Relaxed structures from a DFT study of CNH adsorbed on Al-terminated RuAl(100)

They can include metastable forms and reference structures, such as a clean host or a free molecule. Learned potentials proposed many of the starting structures, and made any amorphous part.

A slab (Al48CHNRu36), relaxed in rev-vdW-DF2 with the first 48 atoms held:
87
Lattice="10.7907 0 0 -4.1503 9.9606 0 0 0 25" pbc="T T F"
Al 0 0 6
Al 4.15 0.83 6
Al 8.3 1.66 6
Al 1.66 2.49 6
Al 5.81 3.32 6
Al -0.83 4.15 6
Al 3.32 4.98 6
Al 7.471 5.81 6
Al 0.83 6.64 6
Al 4.98 7.471 6
Al -1.66 8.3 6
Al 2.49 9.131 6
Ru 2.075 0.415 7.496
Ru 6.225 1.245 7.496
Ru -0.415 2.075 7.496
Ru 3.735 2.905 7.496
Ru 7.886 3.735 7.496
Ru 1.245 4.565 7.496
Ru 5.395 5.395 7.496
Ru -1.245 6.225 7.496
Ru 2.905 7.056 7.496
Ru 7.055 7.886 7.496
Ru 0.415 8.716 7.496
Ru 4.565 9.546 7.496
Al 0 0 8.993
Al 4.15 0.83 8.993
Al 8.3 1.66 8.993
Al 1.66 2.49 8.993
Al 5.81 3.32 8.993
Al -0.83 4.15 8.993
Al 3.32 4.98 8.993
Al 7.471 5.81 8.993
Al 0.83 6.64 8.993
Al 4.98 7.471 8.993
Al -1.66 8.3 8.993
Al 2.49 9.131 8.993
Ru 2.075 0.415 10.489
Ru 6.225 1.245 10.489
Ru -0.415 2.075 10.489
Ru 3.735 2.905 10.489
Ru 7.886 3.735 10.489
Ru 1.245 4.565 10.489
Ru 5.395 5.395 10.489
Ru -1.245 6.225 10.489
Ru 2.905 7.056 10.489
Ru 7.055 7.886 10.489
Ru 0.415 8.716 10.489
Ru 4.565 9.546 10.489
Al 0 0.007 11.977
Al 4.12 0.825 11.977
Al 8.307 1.675 11.975
Al 1.657 2.483 11.978
Al 5.803 3.35 11.977
Al -0.828 4.135 11.976
Al 3.325 4.986 11.978
Al 7.471 5.78 11.971
Al 0.844 6.644 11.976
Al 4.974 7.468 11.977
Al -1.632 8.312 11.971
Al 2.479 9.119 11.975
Ru 4.541 9.562 13.441
Ru 6.216 1.251 13.456
Ru 3.722 2.914 13.541
Ru 1.249 4.563 13.532
Ru -1.228 6.214 13.519
Ru 7.077 7.871 13.451
Ru 2.042 0.402 13.582
Ru -0.418 2.035 13.552
Ru 7.889 3.713 13.556
Ru 5.395 5.43 13.582
Ru 2.941 7.074 13.552
Ru 0.436 8.72 13.555
Al 4.167 0.836 14.784
Al 1.638 2.484 14.813
Al 5.811 3.302 14.784
Al -0.824 4.123 14.792
Al 3.318 5.003 14.813
Al 7.49 5.822 14.782
Al 0.858 6.646 14.792
Al -1.663 8.278 14.782
Al 8.275 1.644 14.939
Al 5.041 7.563 14.927
Al 2.495 9.16 14.939
Al 6.578 9.869 14.927
C 4.239 9.763 15.688
N 5.369 9.008 16.268
H 5.391 8.992 17.295

A slab (Al48CHNRu36), relaxed in rev-vdW-DF2 with the first 48 atoms held:
87
Lattice="10.7907 0 0 -4.1503 9.9606 0 0 0 25" pbc="T T F"
Al 0 0 6
Al 4.15 0.83 6
Al 8.3 1.66 6
Al 1.66 2.49 6
Al 5.81 3.32 6
Al -0.83 4.15 6
Al 3.32 4.98 6
Al 7.471 5.81 6
Al 0.83 6.64 6
Al 4.98 7.471 6
Al -1.66 8.3 6
Al 2.49 9.131 6
Ru 2.075 0.415 7.496
Ru 6.225 1.245 7.496
Ru -0.415 2.075 7.496
Ru 3.735 2.905 7.496
Ru 7.886 3.735 7.496
Ru 1.245 4.565 7.496
Ru 5.395 5.395 7.496
Ru -1.245 6.225 7.496
Ru 2.905 7.056 7.496
Ru 7.055 7.886 7.496
Ru 0.415 8.716 7.496
Ru 4.565 9.546 7.496
Al 0 0 8.993
Al 4.15 0.83 8.993
Al 8.3 1.66 8.993
Al 1.66 2.49 8.993
Al 5.81 3.32 8.993
Al -0.83 4.15 8.993
Al 3.32 4.98 8.993
Al 7.471 5.81 8.993
Al 0.83 6.64 8.993
Al 4.98 7.471 8.993
Al -1.66 8.3 8.993
Al 2.49 9.131 8.993
Ru 2.075 0.415 10.489
Ru 6.225 1.245 10.489
Ru -0.415 2.075 10.489
Ru 3.735 2.905 10.489
Ru 7.886 3.735 10.489
Ru 1.245 4.565 10.489
Ru 5.395 5.395 10.489
Ru -1.245 6.225 10.489
Ru 2.905 7.056 10.489
Ru 7.055 7.886 10.489
Ru 0.415 8.716 10.489
Ru 4.565 9.546 10.489
Al 4.15 0.829 11.958
Al 8.303 1.65 11.972
Al 1.656 2.478 11.957
Al 5.816 3.316 11.963
Al -0.835 4.15 11.961
Al 3.323 4.994 11.958
Al 7.467 5.821 11.969
Al 0.829 6.643 11.958
Al 4.998 7.481 11.981
Al -1.652 8.3 11.991
Al 2.483 9.132 11.983
Al 6.624 9.948 11.979
Ru 2.076 0.401 13.51
Ru 6.222 1.228 13.534
Ru -0.42 2.076 13.533
Ru 3.731 2.932 13.5
Ru 7.887 3.733 13.518
Ru 1.248 4.54 13.499
Ru 5.401 5.393 13.525
Ru -1.243 6.236 13.516
Ru 2.902 7.073 13.524
Ru 7.083 7.891 13.591
Ru 0.427 8.72 13.575
Ru 4.541 9.538 13.57
Al -0.005 0.013 14.798
Al 4.125 0.905 14.76
Al 8.286 1.662 14.798
Al 1.667 2.467 14.777
Al 5.814 3.308 14.78
Al -0.831 4.164 14.778
Al 3.317 5.006 14.776
Al 7.48 5.796 14.797
Al 0.844 6.565 14.758
Al 4.975 7.46 14.798
Al -1.675 8.297 14.98
Al 2.497 9.129 14.975
C 0.146 8.658 15.666
N 1.228 8.85 16.454
H 1.114 8.824 17.473
